Relaxed structures: I4/mmm In(101) on P63/mmc MnAs(10-11)

8 cells of In(101) on 3 of MnAs(10-11), with [15-1] along [1-10-1]; the film is strained by −1.5% and −2.4% in the plane and +3.3% along its normal. The learned potential PET-MAD placed the film on the substrate, for up to three pairs of terminations. DFT then relaxed up to 6 Å on each side of the interface, with the rest of the substrate held and the rest of the film rigid, and the same atoms of each slab alone.

The interface (As30In40Mn30), relaxed in r2SCAN+rVV10:
100
Lattice="-5.604 -6.5419 0 5.604 -6.5419 0 0 0 40.32" pbc="T T F"
As 0 -12.241 7.33
As -1.868 -5.699 7.33
As 1.868 -5.699 7.33
Mn -1.868 -10.472 7.565
Mn 1.868 -10.472 7.565
Mn 0 -3.93 7.565
As -3.736 -8.703 7.799
As 0 -8.703 7.799
As 3.736 -8.703 7.799
Mn -3.736 -6.401 8.971
Mn 0 -6.401 8.971
Mn 3.736 -6.401 8.971
As -1.868 -10.64 10.143
As 1.868 -10.64 10.143
As 0 -4.098 10.143
Mn 0 -8.872 10.377
Mn -1.868 -2.33 10.377
Mn 1.868 -2.33 10.377
As -1.868 -7.103 10.611
As 1.868 -7.103 10.611
As 0 -0.561 10.611
Mn 0 -11.342 11.783
Mn -1.868 -4.801 11.783
Mn 1.868 -4.801 11.783
As 0 -9.04 12.954
As -1.868 -2.498 12.954
As 1.868 -2.498 12.954
Mn -1.868 -7.271 13.189
Mn 1.868 -7.271 13.189
Mn 0 -0.73 13.189
As -3.736 -5.503 13.423
As 0 -5.503 13.423
As 3.736 -5.503 13.423
Mn -1.868 -9.742 14.595
Mn 1.868 -9.742 14.595
Mn 0 -3.2 14.595
As -1.861 -7.451 15.767
As 1.873 -7.44 15.77
As -0.002 -0.905 15.766
Mn -3.732 -5.687 15.978
Mn 0 -5.678 16.014
Mn 3.738 -5.675 16.019
As 0.004 -10.456 16.224
As -1.868 -3.912 16.23
As 1.867 -3.917 16.231
Mn -3.735 -8.166 17.385
Mn 0.012 -8.154 17.4
Mn 3.733 -8.152 17.414
As -3.739 -5.868 18.548
As 0.013 -5.863 18.635
As 3.727 -5.858 18.645
Mn 0.011 -10.629 18.795
Mn -1.869 -4.095 18.807
Mn 1.871 -4.094 18.818
As -1.862 -8.893 19.056
As 1.875 -8.876 19.098
As 0.006 -2.359 19.075
Mn -1.885 -6.636 20.139
Mn 0.005 -0.074 20.15
Mn 1.857 -6.612 20.314
In -3.591 -4.568 21.31
In -3.871 -8.441 21.486
In 3.499 -4.383 21.478
In 0.083 -8.685 21.644
In -0.132 -4.535 21.578
In 3.761 -8.458 21.726
In -0.11 -12.68 22.96
In -1.849 -6.757 22.971
In 1.836 -6.412 23.369
In 1.947 -10.282 24.24
In 1.312 -3.059 24.231
In -1.685 -10.912 24.789
In -0.098 -8.227 24.914
In 4.107 -8.082 24.903
In -0.871 -4.879 25.021
In -3.855 -6.74 25.165
In -0.07 -9.868 27.553
In -2.872 -8.232 27.553
In 2.732 -8.232 27.553
In -0.07 -6.597 27.553
In 5.534 -6.597 27.553
In -2.872 -4.962 27.553
In 2.732 -4.962 27.553
In -0.07 -3.326 27.553
In 0.854 -11.476 30.293
In -1.948 -9.841 30.293
In 0.854 -8.205 30.293
In -1.948 -6.57 30.293
In 3.656 -6.57 30.293
In 0.854 -4.934 30.293
In -1.948 -3.299 30.293
In 0.854 -1.663 30.293
In -1.024 -11.463 33.055
In 1.778 -9.827 33.055
In -1.024 -8.192 33.055
In -3.826 -6.556 33.055
In 1.778 -6.556 33.055
In -1.025 -4.921 33.055
In 1.778 -3.285 33.055
In -1.025 -1.65 33.055

The strained slab of I4/mmm In(101) alone (In40), relaxed in r2SCAN+rVV10:
40
Lattice="-5.604 -6.5419 0 5.604 -6.5419 0 0 0 24" pbc="T T F"
In 0.79 -11.495 6.734
In -2.012 -9.859 6.734
In 0.789 -8.223 6.735
In -2.013 -6.588 6.737
In 3.592 -6.588 6.733
In 0.789 -4.953 6.736
In -2.013 -3.317 6.734
In 0.79 -1.684 6.732
In -1.012 -11.505 9.365
In 1.79 -9.87 9.366
In -1.012 -8.234 9.367
In -3.815 -6.599 9.365
In 1.791 -6.599 9.366
In -1.012 -4.963 9.367
In 1.791 -3.328 9.366
In -1.011 -1.692 9.365
In -0.081 -9.876 11.992
In -2.883 -8.24 11.992
In 2.721 -8.24 11.992
In -0.081 -6.605 11.992
In 5.523 -6.605 11.992
In -2.883 -4.969 11.992
In 2.721 -4.969 11.992
In -0.081 -3.334 11.992
In 0.843 -11.484 14.732
In -1.959 -9.849 14.732
In 0.843 -8.213 14.732
In -1.959 -6.578 14.732
In 3.645 -6.578 14.732
In 0.843 -4.942 14.732
In -1.959 -3.307 14.732
In 0.843 -1.671 14.732
In -1.036 -11.471 17.494
In 1.766 -9.835 17.494
In -1.036 -8.2 17.494
In -3.838 -6.564 17.494
In 1.766 -6.564 17.494
In -1.036 -4.929 17.494
In 1.766 -3.293 17.494
In -1.036 -1.658 17.494

The interface (As30In40Mn30), relaxed in r2SCAN+rVV10:
100
Lattice="-5.604 -6.5419 0 5.604 -6.5419 0 0 0 40.32" pbc="T T F"
Mn -1.868 -8.001 7.038
Mn 1.868 -8.001 7.038
Mn 0 -1.459 7.038
As 0 -12.241 8.209
As -1.868 -5.699 8.209
As 1.868 -5.699 8.209
Mn -1.868 -10.472 8.444
Mn 1.868 -10.472 8.444
Mn 0 -3.93 8.444
As -3.736 -8.703 8.678
As 0 -8.703 8.678
As 3.736 -8.703 8.678
Mn -3.736 -6.401 9.85
Mn 0 -6.401 9.85
Mn 3.736 -6.401 9.85
As -1.868 -10.64 11.021
As 1.868 -10.64 11.021
As 0 -4.098 11.021
Mn 0 -8.872 11.256
Mn -1.868 -2.33 11.256
Mn 1.868 -2.33 11.256
As -1.868 -7.103 11.49
As 1.868 -7.103 11.49
As 0 -0.561 11.49
Mn 0 -11.342 12.662
Mn -1.868 -4.801 12.662
Mn 1.868 -4.801 12.662
As 0 -9.04 13.834
As -1.868 -2.498 13.834
As 1.868 -2.498 13.834
Mn -1.868 -7.271 14.068
Mn 1.868 -7.271 14.068
Mn 0 -0.73 14.068
As -3.736 -5.503 14.302
As 0 -5.503 14.302
As 3.736 -5.503 14.302
Mn -1.867 -9.755 15.453
Mn 1.862 -9.758 15.453
Mn -0.001 -3.212 15.453
As -1.874 -7.487 16.685
As 1.861 -7.485 16.682
As -0.008 -0.94 16.679
Mn -3.74 -5.709 16.894
Mn -0.003 -5.695 16.881
Mn 3.724 -5.703 16.89
As -0.005 -10.479 17.07
As -1.875 -3.927 17.062
As 1.866 -3.919 17.067
Mn -3.74 -8.194 18.335
Mn -0.011 -8.209 18.332
Mn 3.725 -8.2 18.334
As -0.016 -5.93 19.448
As -3.751 -5.939 19.506
As 3.743 -5.924 19.48
Mn -0.002 -10.81 19.58
Mn -1.882 -4.269 19.578
Mn 1.85 -4.266 19.583
As -1.886 -9.056 19.925
As 1.872 -9.042 19.941
As -0.016 -2.5 19.857
In 2.601 -6.663 22.023
In -0.25 -8.236 22.235
In -3.088 -6.646 22.211
In -0.227 -5.084 22.242
In -0.221 -11.508 22.362
In 2.45 -3.407 22.443
In -2.91 -3.456 22.524
In -0.229 -1.632 22.454
In 0.814 -9.704 25.004
In -2.024 -8.082 24.993
In 3.549 -8.006 25.012
In 0.84 -6.418 25.041
In 3.637 -4.765 25.033
In -4.76 -6.424 25.096
In 0.741 -3.143 25.07
In -1.924 -4.846 25.193
In -0.76 -9.773 27.794
In -3.562 -8.138 27.794
In 2.042 -8.138 27.794
In -0.76 -6.502 27.794
In 4.844 -6.502 27.794
In -3.562 -4.867 27.794
In 2.042 -4.867 27.794
In -0.76 -3.231 27.794
In 0.164 -11.381 30.534
In -2.638 -9.746 30.534
In 0.164 -8.111 30.534
In -2.638 -6.475 30.534
In 2.966 -6.475 30.534
In 0.164 -4.84 30.534
In -2.638 -3.204 30.534
In 0.164 -1.569 30.534
In 1.088 -9.732 33.295
In -1.714 -8.097 33.295
In 3.89 -8.097 33.295
In -4.517 -6.461 33.295
In 1.088 -6.462 33.295
In -1.714 -4.826 33.295
In 3.89 -4.826 33.295
In 1.087 -3.191 33.295
